Relaxed point defects in W2SeTe3 (P-6m2)

Each is one defect in a periodic cell, named by the atoms that it adds and removes. Nearby atoms may have rearranged, and its site needn't be the most stable one. Unless it was free, the lattice is the bulk crystal's, which may come from another functional.

One interstitial W atom (Se18Te54W37, charge +2), relaxed in r2SCAN+rVV10:
109
Lattice="10.4202 0 0 5.2101 9.0241 0 0 0 27.937" pbc="T T T"
Se 1.73 0.998 1.597
Se 5.203 0.998 1.597
Se 8.677 0.998 1.597
Se 3.466 4.006 1.597
Se 6.94 4.006 1.597
Se 10.413 4.006 1.597
Se 5.203 7.014 1.597
Se 8.677 7.014 1.597
Se 12.15 7.014 1.597
Te 3.47 2.005 4.965
Te 6.944 2.005 4.967
Te 10.418 2.004 4.967
Te 5.207 5.014 4.967
Te 8.679 5.012 4.969
Te 12.156 5.013 4.968
Te 6.943 8.023 4.968
Te 10.418 8.024 4.969
Te 13.893 8.023 4.97
W 1.742 1.011 6.792
W 5.211 1.016 6.79
W 8.686 1.013 6.791
W 3.48 4.012 6.789
W 6.944 4.013 6.79
W 10.424 4.013 6.787
W 5.215 7.024 6.791
W 8.683 7.028 6.787
W 12.163 7.027 6.787
Te 3.471 2.007 8.615
Te 6.942 2.006 8.61
Te 10.418 2.005 8.606
Te 5.206 5.013 8.607
Te 8.677 5.012 8.59
Te 12.157 5.012 8.594
Te 6.943 8.024 8.606
Te 10.417 8.027 8.593
Te 13.893 8.024 8.603
Te 12.089 6.98 11.92
Te 10.422 4.131 11.955
Te 8.784 6.965 11.95
Te 8.637 1.051 12.143
Te 6.983 4.04 12.064
Te 5.225 6.957 12.131
Te 1.786 1.036 12.155
Te 5.232 0.974 12.164
Te 3.461 4.045 12.153
W 3.522 2.039 13.952
W 6.918 2.108 13.953
W 10.41 2.454 13.95
W 5.276 4.948 13.953
W 8.708 5.032 13.952
W 12.071 5.096 13.953
W 7.337 7.781 13.952
W 13.495 7.77 13.955
W 10.45 7.888 13.954
W 15.616 9.005 13.953
Te 1.786 1.035 15.749
Te 5.232 0.975 15.742
Te 8.634 1.047 15.763
Te 3.462 4.044 15.752
Te 6.985 4.04 15.842
Te 5.227 6.957 15.777
Te 10.422 4.128 15.947
Te 8.784 6.964 15.955
Te 12.089 6.979 15.989
Te 3.472 2.002 19.306
Te 6.942 2.002 19.31
Te 10.419 2 19.313
Te 5.207 5.009 19.312
Te 8.68 5.009 19.328
Te 12.158 5.007 19.327
Te 6.945 8.02 19.314
Te 10.418 8.023 19.328
Te 13.894 8.02 19.315
W 1.744 1.008 21.129
W 5.212 1.014 21.132
W 8.686 1.008 21.13
W 3.481 4.007 21.132
W 6.947 4.01 21.131
W 10.425 4.01 21.134
W 5.215 7.021 21.13
W 8.685 7.024 21.135
W 12.166 7.023 21.134
Te 3.471 2.002 22.958
Te 6.945 2.003 22.955
Te 10.419 2 22.954
Te 5.208 5.011 22.954
Te 8.68 5.009 22.955
Te 12.157 5.01 22.954
Te 6.944 8.021 22.954
Te 10.419 8.021 22.953
Te 13.894 8.021 22.954
Se 1.73 0.998 26.332
Se 5.203 0.998 26.332
Se 8.676 0.998 26.332
Se 3.466 4.006 26.332
Se 6.94 4.006 26.332
Se 10.413 4.006 26.332
Se 5.203 7.014 26.332
Se 8.677 7.014 26.332
Se 12.15 7.014 26.332
W 3.464 1.998 27.933
W 6.938 1.998 27.933
W 10.411 1.998 27.933
W 5.201 5.006 27.933
W 8.675 5.006 27.933
W 12.148 5.006 27.933
W 6.938 8.014 27.933
W 10.411 8.014 27.933
W 13.884 8.014 27.933

One interstitial W atom (Se18Te54W37, charge +1, atomic moments summing to 0.9 μB), relaxed in r2SCAN+rVV10:
109
Lattice="10.4202 0 0 5.2101 9.0241 0 0 0 27.937" pbc="T T T"
Se 1.73 0.997 1.598
Se 5.204 0.997 1.598
Se 8.677 0.998 1.598
Se 3.467 4.005 1.598
Se 6.94 4.006 1.598
Se 10.414 4.005 1.598
Se 5.204 7.014 1.598
Se 8.677 7.014 1.598
Se 12.15 7.014 1.598
Te 3.47 2.004 4.96
Te 6.945 2.005 4.96
Te 10.419 2.004 4.962
Te 5.207 5.014 4.961
Te 8.68 5.013 4.962
Te 12.156 5.013 4.963
Te 6.943 8.023 4.962
Te 10.418 8.024 4.962
Te 13.894 8.023 4.963
W 1.742 1.01 6.785
W 5.212 1.016 6.781
W 8.686 1.012 6.784
W 3.481 4.012 6.781
W 6.945 4.013 6.781
W 10.424 4.013 6.779
W 5.215 7.023 6.784
W 8.684 7.028 6.779
W 12.163 7.028 6.78
Te 3.472 2.006 8.607
Te 6.942 2.006 8.603
Te 10.418 2.005 8.602
Te 5.207 5.012 8.602
Te 8.677 5.012 8.584
Te 12.158 5.011 8.584
Te 6.944 8.023 8.601
Te 10.417 8.028 8.585
Te 13.894 8.023 8.6
Te 12.08 6.976 11.926
Te 10.43 4.129 11.961
Te 8.788 6.971 11.955
Te 3.46 4.039 12.147
Te 6.989 4.041 12.083
Te 1.783 1.033 12.166
Te 5.226 0.978 12.158
Te 8.632 1.048 12.156
Te 5.222 6.951 12.15
W 3.523 2.04 13.955
W 6.908 2.1 13.955
W 10.411 2.448 13.953
W 5.264 4.935 13.955
W 8.749 5.053 13.954
W 12.062 5.092 13.955
W 7.332 7.783 13.955
W 13.484 7.772 13.956
W 10.441 7.889 13.955
W 15.609 9.002 13.955
Te 1.783 1.032 15.744
Te 5.226 0.979 15.753
Te 8.632 1.047 15.754
Te 3.46 4.038 15.764
Te 6.99 4.041 15.826
Te 5.222 6.95 15.761
Te 10.429 4.128 15.944
Te 8.788 6.97 15.952
Te 12.08 6.976 15.987
Te 3.473 2.004 19.312
Te 6.944 2.004 19.317
Te 10.42 2.003 19.32
Te 5.208 5.01 19.318
Te 8.68 5.01 19.334
Te 12.16 5.01 19.333
Te 6.945 8.021 19.32
Te 10.419 8.024 19.333
Te 13.895 8.022 19.321
W 1.744 1.009 21.136
W 5.213 1.014 21.139
W 8.687 1.009 21.137
W 3.482 4.01 21.139
W 6.948 4.012 21.139
W 10.425 4.013 21.141
W 5.216 7.022 21.137
W 8.686 7.025 21.141
W 12.165 7.025 21.141
Te 3.471 2.003 22.962
Te 6.945 2.003 22.961
Te 10.419 2.002 22.959
Te 5.209 5.012 22.96
Te 8.681 5.011 22.96
Te 12.158 5.011 22.959
Te 6.944 8.021 22.959
Te 10.419 8.022 22.959
Te 13.895 8.022 22.959
Se 1.73 0.997 26.328
Se 5.204 0.997 26.328
Se 8.677 0.998 26.328
Se 3.467 4.005 26.328
Se 6.94 4.006 26.328
Se 10.414 4.005 26.328
Se 5.204 7.014 26.328
Se 8.677 7.014 26.328
Se 12.15 7.014 26.328
W 3.465 1.998 27.932
W 6.938 1.998 27.932
W 10.412 1.998 27.932
W 5.202 5.006 27.932
W 8.675 5.006 27.932
W 12.148 5.006 27.932
W 6.938 8.014 27.932
W 10.412 8.014 27.932
W 13.885 8.014 27.932

Se in place of one W atom (Se19Te54W35, charge +2), relaxed in r2SCAN+rVV10:
108
Lattice="10.4202 0 0 5.2101 9.0241 0 0 0 27.937" pbc="T T T"
Se 1.721 0.989 1.599
Se 5.184 0.992 1.6
Se 8.664 0.985 1.595
Se 3.455 3.987 1.6
Se 6.925 3.994 1.592
Se 10.406 3.998 1.59
Se 5.189 7.004 1.595
Se 8.67 7.006 1.59
Se 12.14 7.005 1.597
Te 10.277 2.214 4.825
Te 8.628 4.971 4.842
Te 7.06 7.778 4.819
Te 6.91 2.025 4.918
Te 5.214 4.961 4.93
Te 12.199 5.023 4.989
Te 13.92 8.035 4.965
Te 10.439 8.056 4.994
Te 3.366 1.946 5.413
Se 0.928 0.523 6.619
W 8.623 1.086 6.763
W 6.962 4.005 6.806
W 10.339 4.195 6.771
W 5.261 6.933 6.761
W 8.795 6.851 6.772
W 12.162 7.028 6.803
W 5.376 1.003 6.868
W 3.545 4.159 6.87
Te 10.399 2.17 8.607
Te 12.154 5.046 8.64
Te 7.081 7.908 8.616
Te 10.439 8.008 8.636
Te 13.95 8.05 8.577
Te 7.008 2.034 8.728
Te 3.603 2.085 8.699
Te 5.273 5.047 8.715
Te 8.658 4.99 8.713
Te 1.766 1.02 12.149
Te 5.236 1.013 12.148
Te 3.496 4.029 12.148
Te 8.717 1.018 12.154
Te 6.977 4.028 12.158
Te 10.45 4.029 12.154
Te 5.24 7.04 12.154
Te 8.714 7.035 12.154
Te 12.186 7.036 12.15
W 3.498 2.018 13.964
W 6.969 2.013 13.966
W 10.446 2.019 13.97
W 5.231 5.025 13.966
W 8.708 5.024 13.972
W 12.176 5.028 13.972
W 6.973 8.034 13.969
W 10.444 8.028 13.972
W 13.915 8.031 13.972
Te 1.768 1.021 15.79
Te 5.238 1.02 15.789
Te 8.712 1.02 15.79
Te 3.502 4.027 15.789
Te 6.973 4.025 15.788
Te 10.449 4.028 15.796
Te 5.24 7.035 15.79
Te 8.712 7.035 15.795
Te 12.185 7.035 15.796
Te 3.474 2.006 19.309
Te 6.946 2.005 19.309
Te 10.421 2.006 19.309
Te 5.21 5.013 19.309
Te 8.684 5.013 19.309
Te 12.157 5.014 19.309
Te 6.947 8.021 19.309
Te 10.421 8.021 19.309
Te 13.894 8.021 19.308
W 1.743 1.008 21.13
W 5.216 1.007 21.131
W 8.689 1.008 21.13
W 3.478 4.017 21.131
W 6.953 4.016 21.13
W 10.426 4.017 21.13
W 5.216 7.024 21.13
W 8.69 7.024 21.13
W 12.163 7.024 21.13
Te 3.473 2.005 22.951
Te 6.947 2.005 22.951
Te 10.42 2.005 22.951
Te 5.21 5.013 22.951
Te 8.683 5.013 22.951
Te 12.156 5.013 22.952
Te 6.946 8.02 22.951
Te 10.42 8.02 22.952
Te 13.893 8.021 22.951
Se 1.715 0.986 26.324
Se 5.192 0.988 26.325
Se 8.664 0.988 26.328
Se 3.455 3.996 26.326
Se 6.927 3.995 26.328
Se 10.403 3.996 26.328
Se 5.192 7.003 26.328
Se 8.666 7.004 26.328
Se 12.139 7.004 26.326
W 3.45 1.987 27.928
W 6.923 1.986 27.933
W 10.401 1.986 27.933
W 5.186 4.995 27.933
W 8.662 4.995 27.932
W 12.14 4.997 27.932
W 6.925 8.006 27.933
W 10.403 8.008 27.932
W 13.872 8.004 27.932

Se in place of one W atom (Se19Te54W35, charge -1, atomic moments summing to 0.8 μB), loosely relaxed in r2SCAN+rVV10:
108
Lattice="10.4202 0 0 5.2101 9.0241 0 0 0 27.937" pbc="T T T"
W 3.477 2.003 0
W 6.95 2.003 0
W 10.424 2.004 0
W 5.214 5.012 0
W 8.687 5.011 0
W 12.16 5.012 0
W 6.95 8.02 0
W 10.424 8.02 0
W 13.897 8.02 0
Se 1.743 1.003 1.603
Se 5.216 1.003 1.604
Se 8.69 1.003 1.604
Se 3.479 4.011 1.603
Se 6.953 4.011 1.603
Se 10.426 4.011 1.603
Se 5.216 7.019 1.603
Se 8.69 7.019 1.603
Se 12.163 7.019 1.603
Te 3.473 2.006 4.995
Te 6.947 2.007 4.995
Te 10.422 2.008 4.996
Te 5.208 5.015 4.992
Te 8.683 5.012 4.992
Te 12.153 5.013 4.993
Te 6.946 8.022 4.994
Te 10.42 8.021 4.997
Te 13.892 8.021 4.993
W 1.743 1.007 6.815
W 5.216 1.011 6.812
W 8.691 1.008 6.81
W 3.476 4.022 6.81
W 6.951 4.023 6.811
W 10.423 4.021 6.817
W 5.214 7.025 6.812
W 8.686 7.019 6.81
W 12.165 7.021 6.813
Te 3.474 2.013 8.628
Te 6.951 2.011 8.627
Te 10.418 2.006 8.636
Te 5.205 5.017 8.636
Te 8.68 5.014 8.641
Te 12.154 5.013 8.64
Te 6.946 8.017 8.634
Te 10.417 8.019 8.627
Te 13.894 8.024 8.634
Te 1.951 0.986 12.032
Te 5.249 0.98 12.006
Te 8.521 1.008 12.102
Te 6.913 4.045 12.144
Te 10.391 4.029 12.147
Te 12.138 7.037 12.064
Te 3.394 4.004 12.225
Te 5.2 7.039 12.16
Te 8.714 7.009 12.188
Se 10.478 1.086 13.969
W 3.683 1.908 13.969
W 6.741 2.035 13.969
W 5.188 5.02 13.969
W 8.647 5 13.969
W 12.064 5.159 13.969
W 13.78 7.972 13.969
W 6.99 8.062 13.969
W 10.502 8.087 13.969
Te 3.394 4.004 15.712
Te 8.714 7.009 15.749
Te 8.521 1.008 15.835
Te 6.914 4.045 15.794
Te 10.392 4.029 15.79
Te 5.2 7.039 15.777
Te 1.951 0.986 15.905
Te 5.249 0.98 15.931
Te 12.138 7.037 15.873
Te 3.474 2.013 19.309
Te 6.951 2.011 19.309
Te 10.419 2.006 19.301
Te 5.206 5.017 19.3
Te 8.681 5.015 19.295
Te 12.154 5.014 19.297
Te 6.946 8.017 19.303
Te 10.417 8.019 19.309
Te 13.894 8.025 19.303
W 1.743 1.008 21.122
W 5.217 1.012 21.124
W 8.691 1.009 21.127
W 3.477 4.022 21.127
W 6.951 4.024 21.126
W 10.423 4.022 21.12
W 5.214 7.025 21.125
W 8.686 7.02 21.126
W 12.165 7.022 21.124
Te 3.473 2.006 22.942
Te 6.947 2.008 22.942
Te 10.422 2.008 22.94
Te 5.209 5.015 22.945
Te 8.684 5.013 22.945
Te 12.153 5.014 22.944
Te 6.946 8.022 22.943
Te 10.42 8.022 22.939
Te 13.892 8.021 22.944
Se 1.743 1.003 26.334
Se 5.216 1.003 26.334
Se 8.69 1.003 26.333
Se 3.479 4.011 26.334
Se 6.953 4.011 26.334
Se 10.426 4.011 26.334
Se 5.216 7.019 26.334
Se 8.69 7.019 26.334
Se 12.163 7.019 26.334

Te in place of one W atom (Se18Te55W35, charge +2, atomic moments summing to 1.6 μB), relaxed in r2SCAN+rVV10:
108
Lattice="10.4202 0 0 5.2101 9.0241 0 0 0 27.937" pbc="T T T"
Se 1.73 0.999 1.599
Se 5.204 0.999 1.599
Se 8.677 0.999 1.599
Se 3.467 4.007 1.599
Se 6.94 4.007 1.599
Se 10.414 4.007 1.599
Se 5.204 7.015 1.599
Se 8.677 7.015 1.599
Se 12.151 7.015 1.599
Te 3.46 1.998 4.992
Te 6.934 1.997 4.993
Te 10.406 1.997 4.991
Te 5.196 5.005 4.991
Te 8.669 5.004 4.99
Te 12.143 5.005 4.993
Te 6.931 8.014 4.99
Te 10.408 8.015 4.994
Te 13.88 8.014 4.992
W 1.727 1.003 6.814
W 5.204 1.006 6.815
W 8.677 1.001 6.815
W 3.466 4.009 6.814
W 6.937 4.01 6.813
W 10.413 4.007 6.814
W 5.202 7.015 6.813
W 8.672 7.015 6.809
W 12.153 7.017 6.815
Te 3.458 2 8.63
Te 6.937 1.998 8.634
Te 10.405 1.997 8.636
Te 5.195 5.005 8.634
Te 8.666 5.005 8.622
Te 12.144 5.005 8.63
Te 6.93 8.012 8.623
Te 10.405 8.014 8.62
Te 13.882 8.017 8.634
Te 1.889 0.791 12.028
Te 10.314 4.259 12.017
Te 8.731 7.054 11.999
Te 5.205 0.979 12.056
Te 6.953 4.002 12.15
Te 5.21 7.01 12.143
Te 12.13 7.031 12.072
Te 8.607 0.948 12.203
Te 3.452 3.999 12.175
W 3.559 1.933 13.969
W 6.802 1.988 13.955
Te 11.037 2.377 13.988
W 5.24 5.024 13.963
W 12.128 5.11 13.968
W 8.569 5.234 13.967
W 7.073 7.802 13.967
W 13.825 7.894 13.955
W 10.398 8.025 13.963
Te 8.623 0.958 15.681
Te 3.456 4.002 15.76
Te 6.953 3.997 15.774
Te 5.205 7.013 15.781
Te 1.901 0.787 15.922
Te 5.215 0.981 15.867
Te 10.317 4.274 15.931
Te 12.136 7.041 15.85
Te 8.734 7.056 15.934
Te 3.469 2.007 19.303
Te 6.951 2.004 19.299
Te 10.415 2.003 19.298
Te 5.205 5.011 19.298
Te 8.675 5.012 19.312
Te 12.155 5.012 19.303
Te 6.939 8.017 19.311
Te 10.416 8.021 19.313
Te 13.894 8.026 19.299
W 1.738 1.009 21.119
W 5.215 1.013 21.117
W 8.689 1.009 21.12
W 3.478 4.016 21.119
W 6.947 4.015 21.12
W 10.424 4.013 21.118
W 5.212 7.021 21.12
W 8.684 7.023 21.123
W 12.165 7.024 21.117
Te 3.471 2.005 22.939
Te 6.945 2.004 22.941
Te 10.418 2.005 22.942
Te 5.207 5.011 22.943
Te 8.68 5.011 22.941
Te 12.154 5.013 22.939
Te 6.942 8.021 22.942
Te 10.42 8.022 22.937
Te 13.891 8.021 22.941
Se 1.731 0.999 26.332
Se 5.204 0.999 26.332
Se 8.677 0.999 26.332
Se 3.467 4.007 26.332
Se 6.941 4.007 26.332
Se 10.414 4.007 26.332
Se 5.204 7.015 26.332
Se 8.677 7.015 26.332
Se 12.151 7.015 26.332
W 3.465 1.999 27.934
W 6.938 1.999 27.934
W 10.411 1.999 27.934
W 5.201 5.007 27.934
W 8.675 5.007 27.934
W 12.148 5.008 27.934
W 6.938 8.015 27.934
W 10.411 8.015 27.934
W 13.885 8.015 27.934

Te in place of one W atom (Se18Te55W35, charge -2), loosely relaxed in r2SCAN+rVV10:
108
Lattice="10.4202 0 0 5.2101 9.0241 0 0 0 27.937" pbc="T T T"
Te 10.418 1.494 0.001
W 3.623 1.983 0
W 6.792 2.007 0
W 5.198 5.01 0
W 8.68 5.063 0
W 12.152 5.09 0
W 7.014 8.013 0
W 10.425 8.033 0
W 13.818 7.971 0
Se 3.459 4.015 1.591
Se 6.944 4.03 1.592
Se 10.411 4.135 1.61
Se 5.217 7.026 1.59
Se 8.699 7.013 1.6
Se 12.136 7.024 1.63
Se 2.003 0.913 1.705
Se 8.418 0.905 1.715
Se 5.222 0.967 1.674
Te 3.475 2.007 4.967
Te 6.946 2.009 4.967
Te 10.419 2.004 4.953
Te 5.21 5.014 4.957
Te 8.679 5.011 4.958
Te 12.157 5.012 4.957
Te 6.944 8.015 4.966
Te 10.419 8.019 4.963
Te 13.897 8.018 4.964
W 1.741 1.008 6.785
W 5.216 1.006 6.788
W 8.692 1.007 6.786
W 3.481 4.02 6.79
W 6.948 4.021 6.792
W 10.424 4.016 6.781
W 5.214 7.018 6.792
W 8.689 7.02 6.789
W 12.162 7.023 6.788
Te 3.472 2.005 8.604
Te 6.947 2.004 8.604
Te 10.42 2.006 8.604
Te 5.208 5.012 8.612
Te 8.684 5.011 8.606
Te 12.153 5.011 8.603
Te 6.946 8.021 8.605
Te 10.42 8.02 8.606
Te 13.892 8.021 8.606
Te 1.738 1.003 12.146
Te 5.212 1.003 12.147
Te 8.686 1.004 12.146
Te 3.476 4.011 12.147
Te 6.949 4.011 12.147
Te 10.422 4.011 12.147
Te 5.212 7.02 12.146
Te 8.685 7.019 12.146
Te 12.159 7.019 12.147
W 3.469 2 13.969
W 6.943 2.001 13.969
W 10.417 2.001 13.969
W 5.207 5.009 13.968
W 8.68 5.009 13.968
W 12.153 5.009 13.968
W 6.943 8.017 13.968
W 10.416 8.017 13.968
W 13.89 8.017 13.969
Te 1.739 1.003 15.791
Te 5.213 1.003 15.79
Te 8.686 1.004 15.791
Te 3.476 4.011 15.79
Te 6.949 4.011 15.79
Te 10.423 4.011 15.79
Te 5.212 7.02 15.79
Te 8.685 7.019 15.791
Te 12.159 7.019 15.79
Te 3.472 2.005 19.333
Te 6.947 2.004 19.333
Te 10.42 2.006 19.333
Te 5.208 5.012 19.325
Te 8.684 5.011 19.331
Te 12.153 5.011 19.335
Te 6.946 8.021 19.332
Te 10.42 8.02 19.331
Te 13.892 8.021 19.331
W 5.216 1.006 21.149
W 3.481 4.02 21.147
W 6.948 4.021 21.145
W 5.214 7.018 21.145
W 8.689 7.02 21.148
W 12.162 7.023 21.15
W 1.741 1.008 21.152
W 8.692 1.007 21.151
W 10.423 4.016 21.156
Te 3.475 2.007 22.97
Te 6.946 2.009 22.971
Te 10.419 2.004 22.984
Te 5.21 5.014 22.98
Te 8.679 5.011 22.98
Te 12.157 5.012 22.98
Te 6.944 8.015 22.971
Te 10.419 8.019 22.974
Te 13.896 8.018 22.973
Se 2.003 0.913 26.232
Se 8.418 0.905 26.222
Se 5.222 0.967 26.264
Se 3.459 4.015 26.346
Se 6.944 4.03 26.346
Se 10.411 4.135 26.327
Se 5.217 7.027 26.348
Se 8.699 7.014 26.337
Se 12.136 7.024 26.308

Te in place of one W atom (Se18Te55W35, charge +1, atomic moments summing to 0.7 μB), relaxed in r2SCAN+rVV10:
108
Lattice="10.4202 0 0 5.2101 9.0241 0 0 0 27.937" pbc="T T T"
W 3.464 1.999 -0.003
W 5.201 5.007 -0.003
W 8.674 5.007 -0.003
W 12.147 5.007 -0.003
W 6.937 8.015 -0.003
W 10.411 8.015 -0.003
Se 1.729 0.998 1.601
Se 5.203 0.998 1.601
Se 8.676 0.998 1.601
Se 3.466 4.006 1.601
Se 6.939 4.006 1.601
Se 10.413 4.006 1.601
Se 5.202 7.014 1.601
Se 8.676 7.014 1.601
Se 12.149 7.014 1.601
Te 3.457 1.996 4.985
Te 6.932 1.994 4.987
Te 10.402 1.995 4.986
Te 5.193 5.003 4.981
Te 8.667 5.002 4.985
Te 12.14 5.003 4.986
Te 6.928 8.012 4.984
Te 10.406 8.013 4.987
Te 13.877 8.014 4.987
W 1.724 1.001 6.807
W 5.2 1.003 6.807
W 8.674 0.999 6.812
W 3.464 4.008 6.806
W 6.931 4.007 6.804
W 10.41 4.004 6.807
W 5.196 7.01 6.805
W 8.672 7.015 6.802
W 12.15 7.014 6.807
Te 3.455 1.998 8.623
Te 6.931 1.998 8.629
Te 10.403 1.995 8.632
Te 5.191 5.002 8.629
Te 8.661 5.003 8.614
Te 12.142 5.002 8.623
Te 6.926 8.008 8.615
Te 10.403 8.012 8.616
Te 13.878 8.011 8.629
Te 10.317 4.235 12.047
Te 8.729 7.052 12.004
Te 1.871 0.806 12.059
Te 8.593 0.943 12.117
Te 5.194 0.984 12.058
Te 6.957 4.013 12.148
Te 5.219 7.012 12.142
Te 12.127 7.019 12.073
Te 3.444 3.996 12.18
W 6.819 1.987 13.929
W 13.828 7.914 13.926
W 3.553 1.939 13.983
W 5.227 5.016 13.959
W 12.129 5.103 13.983
W 8.581 5.24 13.977
W 7.085 7.81 13.977
W 10.396 8.023 13.96
Te 11.022 2.369 14.061
Te 8.651 0.977 15.641
Te 5.236 0.988 15.847
Te 3.458 4.004 15.776
Te 6.956 3.994 15.757
Te 5.2 7.021 15.761
Te 12.153 7.058 15.831
Te 8.74 7.059 15.943
Te 1.923 0.789 15.96
Te 10.328 4.293 15.968
Te 3.474 2.008 19.309
Te 6.951 2.004 19.303
Te 10.417 2.004 19.301
Te 5.206 5.011 19.302
Te 8.675 5.012 19.317
Te 12.16 5.014 19.31
Te 6.941 8.015 19.317
Te 10.42 8.022 19.316
Te 13.894 8.027 19.303
W 1.74 1.01 21.122
W 5.217 1.012 21.124
W 8.691 1.01 21.124
W 3.48 4.017 21.125
W 6.946 4.015 21.125
W 10.426 4.014 21.122
W 5.211 7.02 21.125
W 8.687 7.024 21.128
W 12.166 7.025 21.124
Te 3.472 2.004 22.945
Te 6.947 2.004 22.946
Te 10.42 2.006 22.946
Te 5.208 5.012 22.949
Te 8.682 5.011 22.945
Te 12.155 5.013 22.945
Te 6.943 8.021 22.946
Te 10.421 8.022 22.945
Te 13.893 8.022 22.946
Se 1.729 0.998 26.331
Se 5.203 0.998 26.331
Se 8.676 0.998 26.33
Se 3.466 4.006 26.331
Se 6.939 4.006 26.331
Se 10.413 4.006 26.331
Se 5.203 7.014 26.331
Se 8.676 7.014 26.331
Se 12.149 7.014 26.331
W 6.937 1.999 27.934
W 10.411 1.999 27.934
W 13.884 8.015 27.934

Te in place of one W atom (Se18Te55W35, charge -1, atomic moments summing to 0.8 μB), loosely relaxed in r2SCAN+rVV10:
108
Lattice="10.4202 0 0 5.2101 9.0241 0 0 0 27.937" pbc="T T T"
Te 10.438 1.465 0
W 3.594 1.985 0
W 6.799 1.992 0
W 5.196 5.01 0
W 8.704 5.078 0
W 12.148 5.095 0
W 7.003 8.01 0
W 10.427 8.027 0
W 13.821 7.971 0
Se 3.458 4.014 1.592
Se 6.955 4.03 1.584
Se 10.411 4.143 1.601
Se 5.213 7.022 1.593
Se 8.696 7.026 1.603
Se 12.138 7.03 1.635
Se 2.002 0.908 1.71
Se 8.424 0.916 1.7
Se 5.21 0.967 1.66
Te 3.476 2.006 4.971
Te 6.945 2.007 4.971
Te 10.419 2.004 4.957
Te 5.209 5.012 4.962
Te 8.68 5.012 4.961
Te 12.157 5.012 4.961
Te 6.944 8.016 4.97
Te 10.42 8.019 4.969
Te 13.895 8.017 4.968
W 1.74 1.008 6.785
W 5.216 1.005 6.79
W 8.691 1.007 6.786
W 3.479 4.019 6.789
W 6.95 4.02 6.79
W 10.424 4.016 6.782
W 5.214 7.019 6.791
W 8.689 7.02 6.789
W 12.162 7.022 6.788
Te 3.471 2.004 8.604
Te 6.947 2.004 8.604
Te 10.419 2.005 8.603
Te 5.208 5.012 8.61
Te 8.684 5.011 8.606
Te 12.153 5.01 8.604
Te 6.946 8.021 8.605
Te 10.419 8.019 8.607
Te 13.892 8.021 8.605
Te 1.739 1.004 12.148
Te 5.212 1.004 12.148
Te 8.686 1.004 12.148
Te 3.476 4.012 12.148
Te 6.949 4.012 12.148
Te 10.422 4.012 12.148
Te 5.212 7.02 12.148
Te 8.686 7.02 12.148
Te 12.159 7.02 12.148
W 3.47 2 13.969
W 6.943 2 13.969
W 10.416 2 13.969
W 5.206 5.009 13.969
W 8.68 5.009 13.969
W 12.153 5.009 13.969
W 6.943 8.017 13.969
W 10.416 8.017 13.968
W 13.89 8.017 13.969
Te 1.739 1.004 15.789
Te 5.212 1.004 15.789
Te 8.686 1.004 15.789
Te 3.476 4.012 15.789
Te 6.949 4.012 15.789
Te 10.422 4.012 15.789
Te 5.212 7.02 15.789
Te 8.686 7.02 15.789
Te 12.159 7.02 15.789
Te 3.471 2.004 19.333
Te 6.947 2.005 19.333
Te 10.42 2.005 19.334
Te 5.208 5.012 19.327
Te 8.684 5.011 19.332
Te 12.153 5.011 19.334
Te 6.946 8.021 19.333
Te 10.419 8.019 19.331
Te 13.892 8.021 19.332
W 5.216 1.005 21.147
W 3.479 4.019 21.149
W 6.95 4.02 21.147
W 5.214 7.019 21.147
W 8.689 7.02 21.149
W 12.162 7.022 21.149
W 1.74 1.008 21.153
W 8.691 1.007 21.151
W 10.424 4.016 21.156
Te 3.476 2.006 22.967
Te 6.945 2.007 22.966
Te 10.419 2.004 22.98
Te 5.209 5.012 22.975
Te 8.68 5.012 22.976
Te 12.157 5.012 22.976
Te 6.944 8.015 22.968
Te 10.42 8.018 22.969
Te 13.894 8.017 22.969
Se 2.002 0.908 26.228
Se 8.424 0.915 26.237
Se 5.21 0.967 26.277
Se 3.458 4.014 26.346
Se 10.411 4.143 26.336
Se 5.213 7.022 26.344
Se 8.696 7.026 26.334
Se 12.138 7.03 26.302
Se 6.955 4.03 26.353
